Relaxed surfaces of Th6Pd16In7 (Fm-3m)

Miller indices refer to the conventional cell with roughly a = 13.3 Å. A slab's termination, or an adsorbate's site, needn't be the most stable one. Unless it was free, the lattice is the bulk crystal's, which may come from another functional.

A (110) slab (21 In, 48 Pd and 18 Th atoms), relaxed in r2SCAN with the first 29 atoms held:
87
Lattice="9.3819 0 0 0 13.2679 0 0 0 28.0628" pbc="T T F"
Pd 4.691 4.47 12.501
Pd 4.691 8.798 12.501
Th 2.024 0 12.895
Th 7.357 0 12.895
Pd 0 5.026 13.145
Pd 0 8.242 13.145
In 2.345 3.317 13.216
In 7.036 3.317 13.216
In 2.345 9.951 13.216
In 7.036 9.951 13.216
Pd 4.691 1.608 13.288
Pd 4.691 11.66 13.288
Th 2.666 6.634 13.537
Th 6.715 6.634 13.537
Pd 0 2.164 13.932
Pd 0 11.104 13.932
In 0 0 15.562
In 4.691 0 15.562
Pd 2.417 1.608 15.562
Pd 6.965 1.608 15.562
Th 4.691 3.771 15.562
Pd 1.63 4.47 15.562
Pd 7.752 4.47 15.562
In 0 6.634 15.562
Pd 1.63 8.798 15.562
Pd 7.752 8.798 15.562
Th 4.691 9.497 15.562
Pd 2.417 11.66 15.562
Pd 6.965 11.66 15.562
Pd 0 2.094 8.09
Pd 0 11.174 8.09
In 2.473 3.298 8.328
In 6.909 3.298 8.328
In 2.473 9.97 8.328
In 6.909 9.97 8.328
Th 2.462 6.634 8.426
Th 6.919 6.634 8.426
Pd 4.691 1.56 8.642
Pd 4.691 11.708 8.642
Pd 0 4.898 8.712
Pd 0 8.37 8.712
Th 2.01 0 8.892
Th 7.371 0 8.892
Pd 4.691 4.593 9.099
Pd 4.691 8.675 9.099
Th 0 2.812 10.835
Pd 2.308 5.003 10.828
Pd 7.074 5.003 10.828
Pd 2.308 8.265 10.828
Pd 7.074 8.265 10.828
Th 0 10.456 10.835
In 4.691 0 10.918
Pd 2.993 2.149 10.851
Pd 6.389 2.149 10.851
In 0 6.634 10.926
In 4.691 6.634 10.87
Pd 2.993 11.119 10.851
Pd 6.389 11.119 10.851
Pd 0 2.089 17.356
Pd 0 11.179 17.356
Th 2.712 6.634 17.578
Th 6.67 6.634 17.578
Pd 4.691 1.541 17.915
In 2.361 3.304 17.861
In 7.021 3.304 17.861
Pd 0 4.987 17.927
Pd 0 8.281 17.927
In 2.361 9.964 17.861
In 7.021 9.964 17.861
Pd 4.691 11.727 17.915
Th 2.095 0 18.296
Th 7.286 0 18.296
Pd 4.691 4.458 18.647
Pd 4.691 8.81 18.647
Pd 2.244 5.095 20.001
Pd 7.138 5.095 20.001
Pd 2.244 8.173 20.001
Pd 7.138 8.173 20.001
Pd 2.848 2.12 20.186
Pd 6.534 2.12 20.186
Th 0 3.085 20.206
In 0 6.634 20.223
Th 0 10.183 20.206
Pd 2.848 11.148 20.186
Pd 6.534 11.148 20.186
In 4.691 6.634 20.426
In 4.691 0 20.495

A (111) slab (14 In, 32 Pd and 12 Th atoms), relaxed in r2SCAN with the first 22 atoms held:
58
Lattice="9.3819 0 0 -4.6909 8.1249 0 0 0 29.6916" pbc="T T F"
In 4.691 0 12.568
In -2.345 4.062 12.568
In 2.345 4.062 12.568
Pd 4.691 2.708 13.614
Pd 0 3.534 13.818
Pd -1.63 6.358 13.818
Pd 1.63 6.358 13.818
Th 2.024 1.169 14.221
Th 7.357 1.169 14.221
Th 4.691 5.787 14.221
Pd 4.691 0.083 15.47
Pd 2.417 4.021 15.47
Pd 6.965 4.021 15.47
Pd 0 0 16.317
In 0 2.708 16.398
In 4.691 2.708 16.398
In -2.345 6.771 16.398
In 2.345 6.771 16.398
Pd 0 5.417 16.48
Pd 2.417 1.396 17.327
Pd 6.965 1.396 17.327
Pd 4.691 5.334 17.327
Pd 0 2.765 8.266
Pd -2.296 6.742 8.266
Pd 2.296 6.742 8.266
In 2.434 1.405 8.526
In 6.948 1.405 8.526
In 4.691 5.314 8.526
In 0 5.417 8.796
Pd 0 0 8.876
Pd 4.691 2.708 9.17
Pd -2.268 4.107 9.717
Pd 2.268 4.107 9.717
Pd 0 8.036 9.717
Th 0 2.312 10.916
Th -2.689 6.969 10.916
Th 2.689 6.969 10.916
Pd 3.008 1.737 11.292
Pd 6.373 1.737 11.292
Pd 4.691 4.651 11.292
Pd 0 5.417 11.599
Th -2.036 4.241 18.561
Th 2.036 4.241 18.561
Th 0 7.767 18.561
Pd 0 1.95 19.003
Pd -3.002 7.15 19.003
Pd 3.002 7.15 19.003
Pd 4.691 2.708 19.28
In 2.329 1.345 20.287
In 7.053 1.345 20.287
In 4.691 5.435 20.287
Pd 0 0 21.195
Pd 4.691 0.539 21.388
Pd 2.812 3.793 21.388
Pd 6.57 3.793 21.388
Th 0 3.155 21.72
Th -1.959 6.547 21.72
Th 1.959 6.547 21.72

A (331) slab (28 In, 64 Pd and 24 Th atoms), relaxed in r2SCAN with the first 43 atoms held:
116
Lattice="9.3819 0 0 4.6909 20.4473 0 0 0 27.7955" pbc="T T F"
Pd 1.63 5.427 11.847
Pd 7.752 5.427 11.847
Pd 4.691 19.043 11.782
Pd 9.382 12.257 11.912
Th 4.691 4.747 12.007
Pd 4.691 12.947 12.41
Th 7.357 14.602 12.424
Th 11.406 14.602 12.424
Pd 2.417 2.641 12.504
Pd 6.965 2.641 12.504
In 4.691 1.076 12.872
In 9.382 1.076 12.872
In 7.036 11.3 12.872
In 11.727 11.3 12.872
Pd 7.108 19.959 13.241
Pd 11.655 19.959 13.241
Th 2.666 7.998 13.321
Th 6.715 7.998 13.321
Pd 9.382 9.653 13.334
Th 9.382 17.853 13.737
Pd 4.691 10.342 13.833
Pd 6.321 17.173 13.898
Pd 12.443 17.173 13.898
Pd 9.382 3.557 13.962
Pd 9.382 6.523 14.072
In 2.345 4.843 14.394
In 7.036 4.843 14.394
In 4.691 15.066 14.394
Pd 4.691 3.163 14.717
Pd 4.691 6.129 14.826
Pd 3.061 12.96 14.891
Pd 6.321 12.96 14.891
Pd 4.691 19.791 14.955
Th 9.382 12.28 15.051
Pd 4.691 0.033 15.454
Th 2.024 1.688 15.468
Th 7.357 1.688 15.468
Pd 7.108 10.174 15.547
Pd 11.655 10.174 15.547
In 4.691 8.609 15.916
In 9.382 8.609 15.916
In 7.036 18.833 15.916
In 11.727 18.833 15.916
Pd 4.691 8.925 8.173
In 7.133 10.424 8.189
In 11.627 10.418 8.191
In 9.338 20.093 8.17
Pd 5.958 2.004 8.292
Pd 4.688 11.738 8.375
Pd 9.391 8.504 8.835
Pd 7.383 18.348 8.859
Pd 11.349 18.344 8.859
Th 4.67 17.47 9.029
Pd 4.769 4.728 9.197
Pd 9.38 11.303 9.276
Th 2.717 7.125 9.421
Th 6.686 7.142 9.44
In 7.383 3.884 9.533
Pd 9.473 5.661 9.486
In 9.381 13.999 9.582
In 2.193 3.801 9.662
Pd 6.931 15.564 9.718
Pd 11.826 15.573 9.724
In 4.685 14.01 9.819
Th 2.018 0.424 10.318
Th 7.174 0.551 10.287
Pd 4.247 2.029 10.302
Pd 6.964 12.518 10.27
Pd 11.792 12.511 10.264
Th 4.689 10.296 10.704
Pd 9.401 2.772 10.811
Pd 7.643 9.613 10.832
Pd 11.126 9.606 10.835
Pd 9.38 16.458 10.89
Pd 9.358 19.434 11.044
In 9.382 7.58 11.419
In 7.032 17.76 11.412
In 11.712 17.803 11.405
Pd 4.677 16.095 11.708
Pd 2.302 7.013 16.323
Th 11.37 15.52 16.331
Th 7.413 15.561 16.323
Pd 4.694 17.203 16.326
Pd 7.059 7.06 16.363
Th 9.362 4.938 16.792
Pd 9.393 17.879 16.886
Pd 2.939 4.201 16.969
Pd 6.404 4.21 16.964
Pd 4.719 14.025 17.075
Pd 4.643 10.996 17.342
In 4.682 2.069 17.42
In 7.05 12.364 17.36
In 11.698 12.342 17.566
Pd 9.372 10.716 17.725
Pd 9.382 13.719 17.859
Pd 2.837 0.098 17.998
Pd 6.535 0.105 17.987
Pd 4.642 7.008 18.111
Th 4.691 19.72 18.108
Th 2.443 9.098 18.321
Pd 7.011 17.601 18.392
Pd 11.823 17.591 18.378
Pd 9.339 7.349 18.491
Th 6.844 9.234 18.482
In 4.737 16.241 18.942
Pd 11.888 14.69 19.009
Pd 6.982 14.684 19.054
In 9.43 16.221 19.143
Th 1.967 2.598 19.197
Th 7.379 2.608 19.199
Pd 4.669 4.202 19.153
In 2.428 5.921 19.197
In 6.891 5.954 19.153
Pd 9.349 4.689 19.661
Th 4.882 12.868 19.691
Pd 7.454 11.783 19.904

A (100) slab (14 In, 32 Pd and 12 Th atoms), relaxed in r2SCAN with the first 22 atoms held:
58
Lattice="9.3819 0 0 0 9.3819 0 0 0 28.434" pbc="T T F"
Pd 4.691 2.417 12.735
Pd 2.417 4.691 12.735
Pd 6.965 4.691 12.735
Pd 4.691 6.965 12.735
Pd 3.061 0 13.291
Pd 6.321 0 13.291
Pd 0 3.061 13.291
Pd 0 6.321 13.291
Th 0 0 13.99
In 2.345 2.345 14.444
In 7.036 2.345 14.444
In 2.345 7.036 14.444
In 7.036 7.036 14.444
Th 4.691 4.691 14.898
Pd 4.691 1.63 15.597
Pd 1.63 4.691 15.597
Pd 7.752 4.691 15.597
Pd 4.691 7.752 15.597
Pd 2.274 0 16.153
Pd 7.108 0 16.153
Pd 0 2.274 16.153
Pd 0 7.108 16.153
In 2.546 2.546 7.899
In 6.836 2.546 7.899
In 2.546 6.836 7.899
In 6.836 6.836 7.899
Th 0 0 8.523
Pd 2.909 0 8.988
Pd 6.473 0 8.988
Pd 0 2.909 8.988
Pd 0 6.473 8.988
Pd 4.691 2.359 9.625
Pd 2.359 4.691 9.625
Pd 7.023 4.691 9.625
Pd 4.691 7.023 9.625
In 4.691 0 11.11
In 0 4.691 11.11
In 4.691 4.691 11.112
Th 2.015 2.015 11.166
Th 7.367 2.015 11.166
Th 2.015 7.367 11.166
Th 7.367 7.367 11.166
In 4.691 0 17.744
In 0 4.691 17.744
In 0 0 17.795
Th 2.653 2.653 17.813
Th 6.729 2.653 17.813
Th 2.653 6.729 17.813
Th 6.729 6.729 17.813
Pd 2.388 0 19.158
Pd 6.994 0 19.158
Pd 0 2.388 19.158
Pd 0 6.994 19.158
Pd 4.691 1.895 19.792
Pd 1.895 4.691 19.792
Pd 7.487 4.691 19.792
Pd 4.691 7.487 19.792
Th 4.691 4.691 20.312
